Crystal record: Be3La2As4 (P-6m2)

Be3La2As4 was built from Be3La2P4 (P-6m2; itself a randomly generated crystal) by replacing P by As.

PBE: plane-wave DFT (VASP), gave the structure
PET-MAD-S 1.6: machine-learned potential, relaxed for itself

Computing times, on virtual CPUs of a shared server
Method | k-points | One run
PBE (VASP) | 5×5×7 | not given
SCAN (GPAW) | 5×5×7 | 20 min on 4 CPUs
HSE06 (VASP) | 3×3×4 | not given
PET-MAD-S 1.6 | n/a | under 1 s on 1 CPU
One run is the wall time to compute the 9-atom cell from scratch, at fixed geometry with those k-points, plus any analysis of its bands, orbitals and charges, which differs between methods.

The crystal is hexagonal (P-6m2). Its primitive cell in POSCAR format:
Be3La2As4
1.0
-7.6958 0 0
3.8479 -6.6647 0
0 0 4.292
Be As La
3 4 2
Direct
0.16 0.32 0
0.68 0.84 0
0.16 0.84 0
0 0 0
0.9996 0.4998 0
0.5002 0.4998 0
0.5002 0.0004 0
0.6667 0.3333 0.5
0.3333 0.6667 0.5

Property | Method and value
Formation energy (eV/atom) | PBE gives −0.586, PET-MAD-S 1.6 gives −0.744
Volume per atom (Å³) | PBE gives 24.46, PET-MAD-S 1.6 gives 24.17
Bulk modulus (GPa) | PET-MAD-S 1.6 gives 63

It has no band gap in PBE.

At 0 K, PET-MAD-S 1.6 finds no imaginary vibration in a supercell of 18 atoms.